Relaxed point defects in Li3W4P5O24 (Cc)

Each is one defect in a periodic cell, named by the atoms that it adds and removes. Nearby atoms may have rearranged, and its site needn't be the most stable one. Unless it was free, the lattice is the bulk crystal's, which may come from another functional.

One O vacancy (Li12O95P20W16, net moment 18 μB), relaxed in r2SCAN+U:
143
Lattice="8.4845 -4.2314 -0.0171 18.2739 -4.2314 13.2392 -16.9689 -8.4628 0.0341" pbc="T T T"
P -13.714 -8.504 0.125
P -5.233 -4.253 0.149
O -4.911 -9.177 0.228
O 3.57 -4.976 0.166
O -10.082 -8.408 0.549
O -4.249 -5.361 0.537
O -12.745 -9.616 0.563
O -1.517 -4.19 0.647
O -6.89 -7.395 0.94
O 1.643 -3.122 0.899
P -9.961 -6.959 0.99
P -1.418 -2.709 0.985
O -2.826 -10.538 1.139
O 5.715 -6.284 1.067
O -5.433 -11.817 1.331
O 3.103 -7.535 1.341
O -10.501 -10.879 1.698
O -2.105 -6.693 1.703
W -4.652 -10.027 2.008
W 3.916 -5.743 1.975
O -9.193 -7.011 2.332
O 7.845 -6.891 2.315
Li -7.482 -8.207 2.581
O 4.95 -4.169 2.633
Li 1.069 -3.938 2.567
O -6.145 -9.556 2.716
O -3.632 -8.454 2.713
O 2.425 -5.254 2.678
P -2.394 -7.575 2.922
P 6.187 -3.308 2.875
Li -5.219 -12.92 2.961
O 1.359 -9.5 3.092
O -1.143 -8.435 3.109
O 7.437 -4.18 3.065
Li 2.776 -8.231 3.212
O 10.015 -5.226 3.232
O -4.102 -11.323 3.503
O 4.58 -6.908 3.489
W -0.12 -10.007 3.815
W 8.465 -5.711 3.83
O -2.686 -6.712 4.148
O 5.896 -2.466 4.117
O 0.686 -11.787 4.447
O 9.213 -7.534 4.448
O -1.957 -10.542 4.641
P -3.287 -11.229 4.838
O 2.267 -7.401 4.849
P 5.323 -6.928 4.844
O 6.67 -6.23 4.756
O -3.113 -12.693 5.237
O 8.004 -9.594 5.201
O 5.431 -8.399 5.203
O -0.441 -13.849 5.291
O 0.208 -9.204 5.604
P 9.009 -8.514 5.63
O 8.818 -4.743 5.582
P 0.539 -12.725 5.667
O -4.129 -10.44 5.853
O 4.473 -6.163 5.909
O 1.922 -13.308 5.977
W 6.202 -10.099 5.968
O 10.359 -9.149 5.967
W 14.692 -5.877 5.973
Li 3.839 -12.684 6.098
W 2.516 -6.804 6.435
O -1.675 -7.755 6.467
O 6.748 -3.589 6.482
O 4.273 -10.746 6.552
O 12.827 -6.634 6.582
Li 4.885 -4.348 6.568
W -6.022 -11.039 6.696
O -0.046 -11.927 6.826
P -0.318 -8.388 6.779
O 8.424 -7.73 6.799
P 8.156 -4.144 6.827
O 11.69 -4.444 6.952
O 0.703 -7.302 7.15
O 3.348 -8.476 7.176
O 9.048 -3.043 7.378
O 6.467 -9.492 7.546
P 11.902 -5.818 7.542
O 14.98 -5.277 7.548
P 3.437 -9.934 7.591
O 2.091 -10.605 7.707
O 10.595 -6.547 7.729
O 7.949 -5.202 7.926
O -0.479 -9.32 8
O 3.065 -14.289 8.328
O 11.365 -10.244 8.295
W 0.287 -11.132 8.619
W 8.754 -6.974 8.602
O 12.642 -5.655 8.905
O 4.176 -9.907 8.953
Li 5.893 -8.677 9.192
Li 14.393 -4.43 9.172
O 1.289 -12.74 9.261
O -1.21 -11.587 9.328
O 9.717 -8.593 9.261
O 7.26 -7.396 9.336
P 11.016 -9.362 9.495
P 2.556 -13.539 9.558
O 6.297 -11.595 9.735
O 12.202 -8.408 9.667
O 14.745 -7.43 9.678
Li 7.656 -12.907 9.843
Li 16.166 -8.703 9.832
O 3.714 -12.627 9.945
O 0.951 -9.957 10.135
O 9.393 -5.755 10.112
W 13.278 -6.891 10.393
W 4.826 -11.088 10.462
O 19.197 -6.015 10.689
O 10.786 -10.194 10.758
O 14.121 -5.131 11.047
O 5.629 -9.314 11.099
P 18.625 -9.961 11.444
O 11.501 -6.369 11.362
P 10.161 -14.139 11.477
O 7.101 -13.748 11.482
O 3.056 -10.505 11.451
O 15.64 -9.437 11.526
O 10.185 -12.66 11.846
O 18.71 -8.485 11.823
O 21.386 -7.345 11.801
O 12.877 -11.547 11.874
O 5.17 -11.937 12.234
P 22.404 -8.415 12.233
O 13.58 -7.732 12.186
P 13.906 -12.606 12.29
O 9.324 -14.946 12.527
O 17.809 -10.735 12.529
W 19.574 -6.846 12.536
O 15.25 -11.949 12.61
W 11.065 -11.041 12.602
O 23.748 -7.765 12.58
O 3.178 -13.334 13.013
Li 1.244 -12.615 13.037
W 7.383 -14.331 13.065
Li 18.204 -12.599 13.12
W 15.876 -10.074 13.098
O 11.639 -9.087 13.114
O 9.168 -10.366 13.214
O 17.697 -6.164 13.161
